Relaxed surfaces of DyGa (Cmcm)

Miller indices refer to the conventional cell with roughly a = 4.3 Å, b = 10.9 Å, c = 4.0 Å. A slab's termination, or an adsorbate's site, needn't be the most stable one. Unless it was free, the lattice is the bulk crystal's, which may come from another functional.

A (010) slab (6 Dy and 6 Ga atoms, net moment 1.2 μB), relaxed in r2SCAN:
12
Lattice="4.0511 0 0 0 4.311 0 0 0 29.174" pbc="T T F"
Dy 1.013 0 7.782
Ga 3.038 2.156 8.341
Ga 1.013 2.156 9.973
Dy 3.038 0 10.695
Dy 1.013 2.156 13.089
Ga 3.038 0 13.774
Ga 1.013 0 15.4
Dy 3.038 2.156 16.085
Dy 1.013 0 18.479
Ga 3.038 2.156 19.201
Ga 1.013 2.156 20.833
Dy 3.038 0 21.392
